Relaxed crystal structures

BaCaAu2As2 (Pnnm), relaxed in r2SCAN:
{"group": "Pnnm", "cell": {"a": 8.624, "b": 7.877, "c": 4.436}, "sites": [["Ca", "2a", 0, 0, 0], ["Ba", "2d", 0, 0.5, 0.5], ["As", "4g", 0.2705, 0.344, 0], ["Au", "4g", 0.2533, 0.6708, 0]]}

SrCaAu2As2 (Pmma), relaxed in r2SCAN:
{"group": "Pmma", "cell": {"a": 8.256, "b": 4.452, "c": 7.712}, "sites": [["Ca", "2a", 0, 0, 0], ["Sr", "2d", 0, 0.5, 0.5], ["As", "2e", 0.25, 0, 0.3296], ["As", "2f", 0.25, 0.5, 0.8358], ["Au", "2e", 0.25, 0, 0.6703], ["Au", "2f", 0.25, 0.5, 0.1635]]}

CaLaPtAuAs2 (Pmma), relaxed in r2SCAN:
{"group": "Pmma", "cell": {"a": 8.138, "b": 4.347, "c": 7.659}, "sites": [["La", "2a", 0, 0, 0], ["Ca", "2d", 0, 0.5, 0.5], ["As", "2e", 0.25, 0, 0.3279], ["As", "2f", 0.25, 0.5, 0.8362], ["Au", "2e", 0.25, 0, 0.6567], ["Pt", "2f", 0.25, 0.5, 0.1633]]}

CaHg2As2 (P-3m1), relaxed in r2SCAN:
{"group": "P-3m1", "cell": {"a": 4.445, "c": 7.212}, "sites": [["Ca", "1a", 0, 0, 0], ["Hg", "2d", "1/3", "2/3", 0.6513], ["As", "2d", "1/3", "2/3", 0.2357]]}

SrCaAu2As2 (P63/mmc), relaxed in r2SCAN:
{"group": "P6_3/mmc", "cell": {"a": 4.43, "c": 16.631}, "sites": [["Sr", "2a", 0, 0, 0], ["Ca", "2b", 0, 0, 0.25], ["Au", "4f", "1/3", "2/3", 0.1377], ["As", "4f", "1/3", "2/3", 0.6238]]}
